Relaxed structures: Pnma SrTa2O6(001) on I-42d CuGaS2(110)

1 cell of SrTa2O6(001) on 2 of CuGaS2(110), with [010] along [1-10]; the film is strained by −1.6% and −4.9% in the plane and +3.5% along its normal. The learned potential PET-MAD placed the film on the substrate, for up to three pairs of terminations. DFT then relaxed up to 6 Å on each side of the interface, with the rest of the substrate held and the rest of the film rigid, and the same atoms of each slab alone.

The interface (24 Cu, 24 Ga, 84 O, 48 S, 14 Sr and 28 Ta atoms), relaxed in r2SCAN+rVV10:
222
Lattice="4.3727 6.0972 0 -8.5019 6.0972 0 0 0 56" pbc="T T F"
S -3.189 2.337 6.742
S -5.254 8.434 6.742
S -7.486 5.406 7.066
S -1.048 5.406 7.066
Cu -1.369 3.237 7.595
Ga -5.573 6.471 7.587
Ga 0.864 6.471 7.587
Cu -3.434 9.334 7.595
Cu -6.149 8.968 8.763
Cu 0.289 8.968 8.763
S -4.242 5.25 8.941
S 2.195 5.25 8.941
Ga -2.126 6.092 8.939
Ga 4.312 6.092 8.939
S 0.088 2.283 8.974
S -1.976 8.38 8.974
S -3.174 2.287 10.807
Ga -1.013 3.061 10.818
S -7.455 5.346 10.825
S -1.018 5.346 10.825
Cu -5.294 6.093 10.803
Cu 1.143 6.093 10.803
S -5.239 8.384 10.807
Ga -3.078 9.158 10.818
Cu 0 0 12.694
S 0.029 2.285 12.695
Ga -4.251 3.049 12.694
Ga 2.186 3.049 12.694
S -4.22 5.337 12.692
S 2.218 5.337 12.692
Cu -2.065 6.097 12.694
S -2.035 8.382 12.695
S -3.187 2.288 14.571
Cu -1.032 3.049 14.569
S -1.003 5.334 14.568
Ga -5.283 6.097 14.569
Ga 1.154 6.097 14.569
S -5.252 8.385 14.571
Cu -3.097 9.146 14.569
S -3.067 11.431 14.568
Ga 0 0 16.445
S 0.031 2.288 16.444
Cu -4.251 3.049 16.445
Cu 2.186 3.049 16.445
S -4.221 5.334 16.447
S 2.216 5.334 16.447
Ga -2.065 6.097 16.445
S -2.033 8.385 16.444
Ga -1.032 3.049 18.321
S -7.438 5.337 18.323
S -1.001 5.337 18.323
Cu -5.283 6.097 18.321
Cu 1.154 6.097 18.321
S -5.254 8.382 18.319
S 1.183 8.382 18.319
Ga -3.097 9.146 18.321
Cu 0 0 20.197
S 0.029 2.285 20.199
Ga -4.251 3.049 20.197
Ga 2.186 3.049 20.197
S -4.22 5.337 20.195
S 2.218 5.337 20.195
Cu -2.065 6.097 20.197
S -2.035 8.382 20.199
S -3.187 2.288 22.074
Cu -1.032 3.049 22.073
S -1.003 5.334 22.071
Ga -5.283 6.097 22.073
Ga 1.154 6.097 22.073
S -5.252 8.385 22.074
Cu -3.097 9.146 22.073
S -3.067 11.431 22.071
S 0.093 2.288 23.892
S 2.283 5.31 23.93
Ga -2.1 6.115 23.904
Cu 0.02 9.143 23.89
S -4.256 5.341 23.976
Ga -8.444 6.101 23.986
S -2.126 8.398 23.995
Cu -6.24 9.108 24.05
Ga -1.047 3.043 25.724
S -0.932 5.346 25.677
S 1.185 8.342 25.683
Cu 1.281 6.022 25.817
Ga -3.198 9.134 25.924
S -3.055 11.411 25.93
S -5.308 8.279 25.994
Cu -5.148 5.96 26.081
Ga -4.363 3.655 26.942
Cu -2.066 6.523 27.186
Cu 3.885 5.943 27.456
S -0.298 2.11 27.57
Ga 1.794 2.976 27.725
S 1.795 5.179 27.815
S -1.778 8.655 27.766
S -3.848 5.545 28.009
O -6.474 8.188 29.41
O -4.093 11.409 29.478
O -3.85 8.588 29.724
O -5.87 5.437 30.223
O 1.901 7.104 30.235
O -0.407 3.844 30.267
Ta -4.927 7.123 30.401
Ta -2.852 10.12 30.396
Sr -0.578 6.398 30.483
Ta 3.209 5.989 30.844
Ta 0.997 2.911 30.936
Sr -2.73 3.325 30.982
O 2.252 4.34 30.998
O -3.411 6.425 31.321
O -1.571 8.966 31.311
O 0.148 1.226 31.397
O -5.706 7.85 31.899
O -3.69 10.633 31.942
O -1.487 5.111 32.402
O 0.322 7.62 32.392
O -4.184 4.32 32.715
O 0.794 3.336 32.916
O 2.727 6.041 32.879
Ta -3.202 5.91 33.293
Ta -1.006 8.974 33.268
O -1.78 2.61 33.379
Sr -7.151 6.418 33.432
O -2.276 7.561 33.653
Sr -5.318 9.75 33.713
Ta 1.518 7.15 33.834
Ta -0.669 4.131 33.855
O -4.687 6.484 34.349
O 0.362 5.683 34.413
O -2.019 10.186 34.353
O -2.34 5.008 34.788
O 0.128 8.446 34.77
O -6.599 8.015 35.257
O -4.085 11.514 35.255
O -3.96 8.774 35.631
O -0.427 3.444 35.711
O 2.225 7.133 35.705
Ta -4.944 7.186 36.221
Ta -2.779 10.208 36.222
O 2.092 4.431 36.312
Sr -1.118 6.736 36.257
Ta 1.06 2.846 36.742
Sr -2.767 3.296 36.696
O -5.973 5.6 36.654
Ta 3.267 5.923 36.74
O -3.454 6.582 37.246
O 0.081 1.256 37.334
O -1.73 8.996 37.253
O -5.784 8.113 37.706
O -3.927 10.711 37.707
O -1.532 5.064 38.157
O 0.324 7.662 38.156
O -4.171 4.306 38.53
O 0.798 3.535 38.616
O 2.517 5.947 38.607
Ta -3.19 5.896 39.119
Ta -0.984 8.972 39.12
O -1.723 2.55 39.211
Sr -7.014 6.346 39.164
Ta -0.694 4.132 39.641
Ta 1.469 7.154 39.641
O -2.158 7.479 39.552
Sr -5.367 9.787 39.601
O 0.291 5.723 40.236
O -4.677 6.495 40.152
O -2.026 10.181 40.158
O -2.348 4.966 40.604
O 0.167 8.464 40.605
O -6.599 8.015 41.06
O -4.085 11.514 41.058
O -3.96 8.774 41.434
O -0.427 3.444 41.514
O 2.225 7.133 41.508
Ta -4.944 7.186 42.024
Ta -2.779 10.208 42.025
O 2.092 4.431 42.115
Sr -1.118 6.736 42.06
Ta 1.06 2.846 42.545
Sr -2.767 3.296 42.499
O -5.973 5.6 42.457
Ta 3.267 5.923 42.543
O -3.454 6.582 43.049
O 0.081 1.256 43.137
O -1.73 8.996 43.056
O -5.784 8.113 43.509
O -3.927 10.711 43.51
O -1.534 5 43.986
O 0.388 7.685 43.987
O -4.229 4.348 44.322
O 0.804 3.549 44.418
O 2.511 5.938 44.414
Ta -3.232 5.91 44.913
Ta -1.018 9 44.916
Sr -7.05 6.372 45.1
O -1.613 2.472 45.217
O -2.098 7.436 45.318
Sr -5.114 9.6 45.332
Ta -0.658 4.13 45.495
Ta 1.495 7.134 45.495
O -4.647 6.698 45.894
O -2.217 10.089 45.896
O 0.274 5.735 46.076
O -2.399 4.972 46.368
O 0.14 8.512 46.37
O -6.687 8.318 46.798
O -4.407 11.504 46.797
O -3.841 8.688 47.421
O -0.483 3.641 47.493
O 2.014 7.124 47.493
O -6.179 5.747 47.738
Sr -1.278 6.849 47.695
Ta -4.86 7.107 47.965
Ta -2.671 10.159 47.967
Sr -3.133 3.563 48.144
Ta 1.077 2.813 48.358
Ta 3.299 5.913 48.359
O 1.874 4.588 48.739
O -3.494 6.116 48.684
O -1.293 9.183 48.685
O -0.156 1.429 49.034
O -5.888 8.028 49.271
O -3.875 10.836 49.271

The strained slab of Pnma SrTa2O6(001) alone (84 O, 14 Sr and 28 Ta atoms), relaxed in r2SCAN+rVV10:
126
Lattice="4.3727 6.0972 0 -8.5019 6.0972 0 0 0 33.6" pbc="T T F"
O -6.498 8.109 6.9
O -4.139 11.398 6.899
O -3.724 8.61 7.127
O -5.747 5.445 7.424
O -0.377 3.915 7.51
O 1.796 6.945 7.509
Ta -4.962 7.228 7.799
Ta -2.812 10.227 7.799
Sr -0.763 6.485 8.024
Ta 0.988 2.925 8.227
Ta 3.171 5.969 8.226
O 2.312 4.281 8.448
Sr -2.593 3.182 8.489
O -3.413 6.42 8.704
O -1.551 9.018 8.705
O -0.034 1.347 8.768
O -5.706 7.817 9.36
O -3.608 10.743 9.36
O -1.489 5.074 9.808
O 0.34 7.626 9.806
O -4.147 4.296 10.102
O 0.768 3.34 10.291
O 2.708 6.044 10.289
Ta -3.225 5.91 10.683
Ta -1.008 9.003 10.684
O -1.778 2.597 10.842
Sr -7.274 6.539 10.859
O -2.27 7.566 10.991
Sr -5.32 9.753 11.095
Ta -0.655 4.126 11.271
Ta 1.506 7.138 11.268
O 0.355 5.684 11.85
O -4.687 6.485 11.76
O -2.019 10.201 11.763
O -2.342 5.029 12.186
O 0.111 8.447 12.186
O -6.599 8.021 12.676
O -4.085 11.52 12.674
O -3.96 8.78 13.049
O -0.427 3.45 13.13
O 2.225 7.139 13.124
Ta -4.944 7.192 13.639
Ta -2.779 10.214 13.64
O 2.092 4.436 13.73
Sr -1.118 6.742 13.676
Sr -2.768 3.302 14.114
O -5.973 5.606 14.072
Ta 1.059 2.851 14.161
Ta 3.266 5.929 14.159
O -3.454 6.587 14.665
O -1.731 9.002 14.671
O 0.081 1.262 14.752
O -5.784 8.119 15.124
O -3.928 10.717 15.125
O -1.532 5.07 15.575
O 0.324 7.668 15.575
O -4.171 4.312 15.949
O 0.797 3.54 16.034
O 2.517 5.953 16.025
Ta -3.191 5.901 16.538
Ta -0.984 8.978 16.539
O -1.724 2.556 16.629
Sr -7.015 6.351 16.582
O -2.159 7.485 16.971
Sr -5.367 9.793 17.02
Ta -0.694 4.138 17.059
Ta 1.469 7.16 17.059
O -4.677 6.501 17.57
O -2.026 10.187 17.577
O 0.291 5.729 17.654
O -2.348 4.972 18.023
O 0.166 8.47 18.023
O -6.599 8.021 18.479
O -4.085 11.52 18.477
O -0.427 3.45 18.933
O 2.225 7.139 18.927
O -3.96 8.78 18.852
Ta -4.944 7.192 19.442
Ta -2.779 10.214 19.443
O 2.092 4.436 19.533
Sr -1.118 6.742 19.479
Sr -2.768 3.302 19.917
O -5.973 5.606 19.875
Ta 1.059 2.851 19.964
Ta 3.266 5.929 19.962
O -3.454 6.587 20.468
O -1.731 9.002 20.474
O 0.081 1.262 20.555
O -5.784 8.119 20.927
O -3.928 10.717 20.928
O -1.534 5.005 21.404
O 0.388 7.691 21.405
O -4.229 4.353 21.741
O 0.804 3.555 21.836
O 2.511 5.944 21.832
Ta -3.232 5.916 22.331
Ta -1.018 9.006 22.334
Sr -7.05 6.378 22.518
O -1.613 2.478 22.636
O -2.099 7.442 22.736
Sr -5.115 9.606 22.75
Ta -0.658 4.136 22.913
Ta 1.495 7.139 22.913
O -4.647 6.704 23.313
O -2.218 10.094 23.314
O 0.274 5.741 23.495
O -2.399 4.978 23.787
O 0.14 8.518 23.788
O -6.687 8.324 24.217
O -4.407 11.509 24.216
O -3.841 8.693 24.84
O -0.483 3.646 24.911
O 2.014 7.13 24.912
Sr -1.279 6.854 25.114
O -6.179 5.753 25.156
Ta -4.861 7.113 25.383
Ta -2.671 10.165 25.385
Sr -3.134 3.569 25.563
Ta 1.077 2.819 25.777
Ta 3.299 5.919 25.777
O -3.494 6.121 26.102
O -1.294 9.188 26.103
O 1.873 4.594 26.158
O -0.157 1.435 26.452
O -5.888 8.034 26.689
O -3.875 10.842 26.69
